Relaxed structures: Pnma CaTiO3(010) on Fd-3m MgIn2S4(100)

2 cells of CaTiO3(010) on 1 of MgIn2S4(100), with [10-1] along [011]; the film is strained by +0.4% and −1.1% in the plane and +0.4% along its normal. The learned potential PET-MAD placed the film on the substrate, for up to three pairs of terminations. DFT then relaxed up to 6 Å on each side of the interface, with the rest of the substrate held and the rest of the film rigid, and the same atoms of each slab alone.

The interface (20 Ca, 14 In, 7 Mg, 60 O, 28 S and 20 Ti atoms), relaxed in r2SCAN+rVV10:
149
Lattice="7.6116 0 0 0 7.6116 0 0 0 53.76" pbc="T T F"
S 5.643 0.516 7.369
S 2.024 3.241 7.817
In 3.841 1.773 8.141
Mg 6.57 0.063 9.508
In 1.961 3.844 10.259
S 3.935 5.583 10.26
S 7.596 5.63 10.514
S 7.507 2.088 10.621
S 3.897 1.944 10.676
In 5.653 3.881 10.874
Mg 3.842 7.392 11.915
S 1.859 3.844 13.003
In 0.074 1.936 13.205
In 0.106 5.737 13.198
S 1.84 0.024 13.285
S 5.902 3.853 13.35
S 5.882 7.595 13.28
Mg 3.806 3.806 14.556
S 0 1.8 15.829
S 0 5.811 15.829
In 1.903 0 15.902
In 5.709 0 15.902
S 3.806 1.8 15.974
S 3.806 5.811 15.974
Mg 0 3.806 17.247
S 2.006 0 18.52
S 5.606 0 18.52
In 3.806 1.903 18.593
In 3.806 5.709 18.593
S 2.006 3.806 18.666
S 5.606 3.806 18.666
Mg 0 0 19.938
S 3.818 2.041 21.233
S 7.589 2.068 21.18
S 3.8 5.613 21.2
In 1.877 3.861 21.279
In 5.696 3.865 21.319
S 7.582 5.673 21.456
Mg 3.963 7.589 22.581
In 7.611 1.868 23.682
S 1.751 3.779 23.841
S 1.933 0.143 23.997
S 5.823 3.792 23.967
In 0.01 5.847 24.116
S 5.817 0.169 24.199
Mg 3.752 2.606 24.701
S 0.399 5.857 26.583
In 2.154 7.503 26.821
S 3.164 2.066 26.926
O 2.491 7.351 28.896
O 6.903 0.471 29.092
O 6.463 3.685 29.109
O 3.151 4.269 29.148
Ca 5.047 1.878 29.162
Ca 5.022 5.525 29.217
Ca 1.137 1.825 29.274
Ca 1.183 5.502 29.276
O 3.243 1.939 30.608
O 4.799 7.331 30.613
O 1.04 3.542 30.742
O 7.047 5.783 30.713
Ti 6.761 0.051 30.885
Ti 2.987 3.837 30.931
Ti 2.958 0.019 30.993
Ti 6.748 3.816 30.957
O 1.036 0.422 31.208
O 6.384 1.973 31.283
O 4.843 4.209 31.277
O 2.578 5.791 31.289
O 3.296 0.283 32.845
Ca 0.865 2.094 32.91
Ca 4.734 2.133 32.929
O 2.74 3.489 32.903
O 7.09 4.088 32.909
Ca 0.881 5.928 32.912
Ca 4.71 5.881 32.916
O 6.516 7.344 32.893
O 1.038 0.359 34.482
O 6.443 1.959 34.485
O 4.844 4.165 34.482
O 2.637 5.765 34.485
Ti 2.939 0.058 34.789
Ti 6.747 0.058 34.789
Ti 2.941 3.864 34.789
Ti 6.745 3.863 34.789
O 3.243 1.963 35.09
O 1.036 3.563 35.096
O 7.048 5.769 35.09
O 4.841 7.368 35.096
O 6.967 0.422 36.701
Ca 1.205 1.847 36.702
Ca 4.959 1.793 36.701
O 6.384 3.65 36.701
O 3.162 4.228 36.701
Ca 1.154 5.599 36.701
Ca 5.01 5.652 36.702
O 2.578 7.456 36.701
O 3.243 1.964 38.31
O 1.036 3.567 38.306
O 7.048 5.77 38.31
O 4.842 7.372 38.306
Ti 2.939 0.056 38.614
Ti 6.746 0.057 38.612
Ti 2.94 3.863 38.612
Ti 6.745 3.862 38.614
O 1.039 0.361 38.92
O 6.444 1.96 38.917
O 4.845 4.167 38.92
O 2.638 5.766 38.917
O 3.301 0.272 40.525
Ca 0.871 2.076 40.526
Ca 4.725 2.125 40.524
O 2.718 3.501 40.525
O 7.107 4.077 40.525
Ca 0.919 5.931 40.524
Ca 4.676 5.882 40.526
O 6.524 7.307 40.525
O 1.053 0.334 42.095
O 6.467 1.943 42.096
O 4.859 4.14 42.095
O 2.661 5.748 42.096
Ti 2.91 0.095 42.397
Ti 6.701 0.078 42.398
Ti 2.895 3.884 42.398
Ti 6.716 3.901 42.397
O 3.254 1.945 42.733
O 1.05 3.545 42.735
O 7.059 5.751 42.733
O 4.856 7.351 42.735
O 6.994 0.415 44.318
O 6.382 3.613 44.318
O 3.188 4.221 44.318
O 2.576 7.418 44.318
Ca 4.898 1.777 44.452
Ca 1.214 1.899 44.453
Ca 1.092 5.583 44.452
Ca 5.02 5.705 44.453
O 3.085 2.003 45.964
O 0.992 3.716 45.962
O 6.891 5.809 45.964
O 4.798 7.522 45.962
Ti 6.873 0.065 46.127
Ti 6.733 3.732 46.127
Ti 3.067 3.871 46.127
Ti 2.927 7.537 46.127
O 1.022 0.32 46.485
O 6.483 1.973 46.487
O 4.828 4.126 46.485
O 2.677 5.779 46.487

The strained slab of Pnma CaTiO3(010) alone (20 Ca, 60 O and 20 Ti atoms), relaxed in r2SCAN+rVV10:
100
Lattice="7.6116 0 0 0 7.6116 0 0 0 30.72" pbc="T T F"
O 6.922 0.388 6.646
O 6.446 3.718 6.646
O 3.116 4.193 6.646
O 2.641 7.523 6.646
Ca 1.16 1.725 6.852
Ca 5.109 1.868 6.852
Ca 4.965 5.53 6.852
Ca 1.303 5.674 6.852
O 3.329 1.967 8.286
O 1.061 3.505 8.285
O 7.135 5.773 8.285
O 4.867 7.311 8.285
Ti 3.001 0.036 8.513
Ti 6.798 0.027 8.513
Ti 2.992 3.833 8.513
Ti 6.806 3.842 8.513
O 1.054 0.43 8.815
O 6.404 1.975 8.815
O 4.859 4.236 8.815
O 2.598 5.781 8.815
O 3.31 0.277 10.467
Ca 0.904 2.092 10.498
Ca 4.743 2.124 10.499
O 2.75 3.526 10.466
O 7.115 4.082 10.467
Ca 0.937 5.929 10.499
Ca 4.71 5.898 10.499
O 6.556 7.332 10.466
O 1.065 0.363 12.061
O 6.47 1.963 12.064
O 4.871 4.169 12.061
O 2.664 5.769 12.064
Ti 2.966 0.061 12.368
Ti 6.774 0.062 12.369
Ti 2.968 3.867 12.369
Ti 6.772 3.867 12.368
O 3.27 1.967 12.67
O 1.063 3.567 12.675
O 7.075 5.773 12.67
O 4.869 7.372 12.675
O 6.994 0.426 14.28
Ca 4.986 1.797 14.28
Ca 1.232 1.85 14.281
O 6.411 3.654 14.28
O 3.189 4.232 14.28
Ca 1.181 5.603 14.28
Ca 5.037 5.656 14.281
O 2.605 7.46 14.28
O 3.27 1.968 15.889
O 1.063 3.571 15.886
O 7.075 5.774 15.889
O 4.869 7.376 15.886
Ti 2.966 0.06 16.193
Ti 6.773 0.061 16.192
Ti 2.967 3.867 16.192
Ti 6.772 3.866 16.193
O 1.066 0.365 16.499
O 6.471 1.964 16.496
O 4.872 4.171 16.499
O 2.665 5.77 16.496
O 3.328 0.276 18.104
Ca 0.898 2.08 18.105
Ca 4.752 2.129 18.103
O 2.745 3.505 18.104
O 7.134 4.081 18.104
Ca 0.946 5.935 18.103
Ca 4.704 5.886 18.105
O 6.551 7.311 18.104
O 1.08 0.338 19.674
O 6.494 1.946 19.676
O 4.886 4.144 19.674
O 2.688 5.752 19.676
Ti 2.938 0.099 19.976
Ti 6.728 0.082 19.977
Ti 2.922 3.888 19.977
Ti 6.743 3.905 19.976
O 3.281 1.949 20.312
O 1.077 3.549 20.314
O 7.086 5.755 20.312
O 4.883 7.355 20.314
O 7.021 0.419 21.897
O 6.409 3.616 21.898
O 3.215 4.225 21.897
O 2.603 7.422 21.898
Ca 4.925 1.781 22.031
Ca 1.241 1.903 22.032
Ca 1.119 5.587 22.031
Ca 5.047 5.709 22.032
O 3.112 2.007 23.543
O 1.019 3.72 23.541
O 6.918 5.812 23.543
O 4.825 7.526 23.541
Ti 6.9 0.069 23.706
Ti 6.76 3.736 23.706
Ti 3.094 3.874 23.706
Ti 2.954 7.541 23.706
O 1.049 0.324 24.064
O 6.51 1.977 24.066
O 4.855 4.13 24.064
O 2.704 5.783 24.066

The interface (20 Ca, 14 In, 7 Mg, 60 O, 28 S and 20 Ti atoms), relaxed in r2SCAN+rVV10:
149
Lattice="7.6116 0 0 0 7.6116 0 0 0 51.84" pbc="T T F"
S 5.643 0.516 6.542
S 2.024 3.241 6.989
In 3.841 1.773 7.313
Mg 6.57 0.063 8.68
In 1.961 3.844 9.431
S 3.935 5.583 9.432
S 7.596 5.63 9.686
S 3.897 1.944 9.848
S 7.507 2.088 9.793
In 5.653 3.881 10.046
Mg 3.842 7.392 11.087
S 1.859 3.844 12.176
In 0.074 1.936 12.377
In 0.106 5.737 12.37
S 1.84 0.024 12.457
S 5.902 3.853 12.522
S 5.882 7.595 12.452
Mg 3.806 3.806 13.728
S 0 1.8 15.001
S 0 5.811 15.001
In 1.903 0 15.074
In 5.709 0 15.074
S 3.806 1.8 15.146
S 3.806 5.811 15.146
Mg 0 3.806 16.419
S 2.006 0 17.692
S 5.606 0 17.692
In 3.806 1.903 17.765
S 2.006 3.806 17.837
S 5.606 3.806 17.837
In 3.806 5.709 17.765
Mg 0 0 19.11
S 3.818 2.044 20.4
S 7.557 2.066 20.366
In 1.885 3.849 20.429
S 3.782 5.658 20.408
In 5.676 3.905 20.48
S 7.602 5.646 20.594
Mg 3.909 0.043 21.872
In 7.505 1.778 22.849
S 1.686 3.724 22.985
S 5.823 3.789 23.156
S 1.819 0.121 23.26
In 0.019 5.779 23.31
S 5.857 7.592 23.391
Mg 3.684 3.309 24.241
S 0.883 5.442 25.704
S 3.914 1.587 25.823
In 2.072 7.605 25.99
O 0.606 0.546 27.49
O 2.648 6.5 27.839
O 4.27 4.253 27.927
O 6.39 2.581 27.956
Ti 4.618 2.245 28.121
Ti 0.639 5.991 28.179
Ti 0.701 2.217 28.274
Ti 4.425 6.002 28.269
O 6.411 6.014 28.417
O 2.533 2.184 28.547
O 4.679 0.438 28.553
O 0.846 4.238 28.565
Ca 6.41 0.202 30.048
Ca 2.757 0.344 29.972
O 0.306 1.949 30.046
Ca 2.698 3.989 30.008
Ca 6.492 4.087 29.968
O 0.905 6.535 30.004
O 4.7 2.645 30.09
O 4.121 5.847 30.066
O 0.951 4.185 31.614
O 6.38 5.802 31.625
O 4.762 0.375 31.68
O 2.562 1.995 31.669
Ti 4.471 2.308 31.945
Ti 0.637 6.116 31.935
Ti 0.669 2.31 31.982
Ti 4.442 6.114 32.005
O 0.373 0.376 32.285
O 6.389 2.579 32.273
O 4.187 4.198 32.293
O 2.571 6.376 32.267
Ca 2.402 0.509 33.862
Ca 6.256 0.559 33.86
O 4.249 1.935 33.861
O 1.026 2.511 33.862
Ca 6.207 4.315 33.862
Ca 2.45 4.364 33.86
O 0.444 5.741 33.861
O 4.832 6.317 33.862
O 0.362 0.393 35.469
O 6.375 2.599 35.467
O 4.168 4.199 35.469
O 2.569 6.405 35.467
Ti 0.664 2.297 35.773
Ti 4.472 2.297 35.774
Ti 0.666 6.103 35.774
Ti 4.47 6.103 35.773
O 4.774 0.397 36.075
O 2.567 1.996 36.08
O 0.968 4.202 36.075
O 6.372 5.802 36.08
Ca 6.49 0.227 37.685
Ca 2.736 0.28 37.686
O 0.303 2.084 37.685
O 4.693 2.662 37.685
Ca 2.685 4.033 37.685
Ca 6.541 4.086 37.686
O 4.109 5.89 37.685
O 0.887 6.468 37.685
O 4.774 0.398 39.294
O 2.567 2 39.291
O 0.968 4.204 39.294
O 6.373 5.806 39.291
Ti 0.665 2.296 39.598
Ti 4.471 2.297 39.597
Ti 0.666 6.103 39.597
Ti 4.47 6.102 39.598
O 0.364 0.394 39.902
O 6.376 2.601 39.904
O 4.169 4.2 39.902
O 2.57 6.407 39.904
Ca 2.42 0.518 41.469
Ca 6.25 0.542 41.467
O 4.257 1.958 41.489
O 1.007 2.51 41.489
Ca 2.445 4.347 41.467
Ca 6.226 4.324 41.469
O 0.451 5.764 41.489
O 4.813 6.316 41.489
O 0.298 0.407 43.151
O 6.361 2.665 43.152
O 4.104 4.213 43.151
O 2.555 6.471 43.152
Ti 0.697 2.269 43.452
Ti 4.498 2.262 43.452
Ti 0.692 6.068 43.452
Ti 4.503 6.074 43.452
O 4.817 0.4 43.677
O 2.561 1.948 43.677
O 1.011 4.206 43.677
O 6.367 5.754 43.677
Ca 2.66 0.158 45.108
Ca 6.607 0.3 45.106
Ca 6.466 3.964 45.108
Ca 2.802 4.106 45.106
O 0.341 2.153 45.313
O 4.616 2.622 45.312
O 4.147 5.958 45.313
O 0.81 6.428 45.312

The strained slab of Pnma CaTiO3(010) alone (20 Ca, 60 O and 20 Ti atoms), relaxed in r2SCAN+rVV10:
100
Lattice="7.6116 0 0 0 7.6116 0 0 0 30.72" pbc="T T F"
O 0.415 0.402 6.649
O 6.357 2.54 6.648
O 4.221 4.207 6.649
O 2.551 6.345 6.647
Ti 0.648 2.169 7.002
Ti 4.59 2.304 7.002
Ti 4.454 5.975 7.002
Ti 0.784 6.11 7.002
O 4.604 0.426 7.175
O 2.526 2.153 7.175
O 0.798 4.232 7.176
O 6.332 5.959 7.176
Ca 6.423 0.214 8.673
Ca 2.738 0.336 8.673
Ca 2.617 4.02 8.673
Ca 6.544 4.141 8.672
O 0.307 2.033 8.812
O 4.726 2.645 8.812
O 4.112 5.839 8.812
O 0.921 6.451 8.812
O 4.777 0.373 10.398
O 2.58 1.982 10.396
O 0.972 4.179 10.398
O 6.386 5.788 10.396
Ti 0.638 2.33 10.732
Ti 4.43 2.316 10.733
Ti 0.621 6.123 10.733
Ti 4.44 6.135 10.733
O 0.389 0.371 11.044
O 6.387 2.563 11.046
O 4.195 4.178 11.044
O 2.582 6.369 11.046
Ca 2.4 0.506 12.616
Ca 6.254 0.555 12.614
O 4.247 1.931 12.615
O 1.024 2.507 12.615
Ca 6.205 4.311 12.616
Ca 2.448 4.361 12.614
O 0.441 5.737 12.615
O 4.83 6.313 12.615
O 0.36 0.389 14.223
O 6.373 2.595 14.22
O 4.166 4.195 14.223
O 2.567 6.401 14.22
Ti 0.662 2.293 14.527
Ti 4.47 2.293 14.527
Ti 0.664 6.099 14.527
Ti 4.468 6.099 14.527
O 4.771 0.393 14.828
O 2.564 1.992 14.834
O 0.966 4.199 14.828
O 6.37 5.798 14.834
Ca 6.488 0.223 16.439
Ca 2.734 0.276 16.44
O 0.301 2.08 16.439
O 4.691 2.658 16.438
Ca 2.683 4.029 16.439
Ca 6.539 4.082 16.44
O 4.107 5.886 16.439
O 0.885 6.464 16.438
O 4.771 0.394 18.047
O 2.565 1.996 18.044
O 0.966 4.2 18.047
O 6.371 5.802 18.044
Ti 0.662 2.292 18.352
Ti 4.469 2.293 18.35
Ti 0.664 6.099 18.35
Ti 4.468 6.098 18.352
O 0.361 0.39 18.655
O 6.374 2.597 18.658
O 4.167 4.196 18.655
O 2.568 6.403 18.658
Ca 2.418 0.514 20.222
Ca 6.248 0.538 20.22
O 4.255 1.954 20.243
O 1.005 2.506 20.242
Ca 2.443 4.343 20.22
Ca 6.224 4.32 20.222
O 0.449 5.76 20.243
O 4.811 6.312 20.242
O 0.296 0.403 21.904
O 6.359 2.661 21.905
O 4.102 4.209 21.904
O 2.553 6.467 21.905
Ti 0.695 2.265 22.206
Ti 4.496 2.258 22.205
Ti 0.69 6.064 22.205
Ti 4.501 6.071 22.206
O 4.815 0.396 22.431
O 2.559 1.944 22.43
O 1.009 4.202 22.431
O 6.365 5.75 22.43
Ca 2.658 0.154 23.861
Ca 6.605 0.296 23.86
Ca 6.463 3.96 23.861
Ca 2.8 4.102 23.86
O 0.339 2.149 24.066
O 4.614 2.618 24.066
O 4.144 5.954 24.066
O 0.808 6.424 24.066
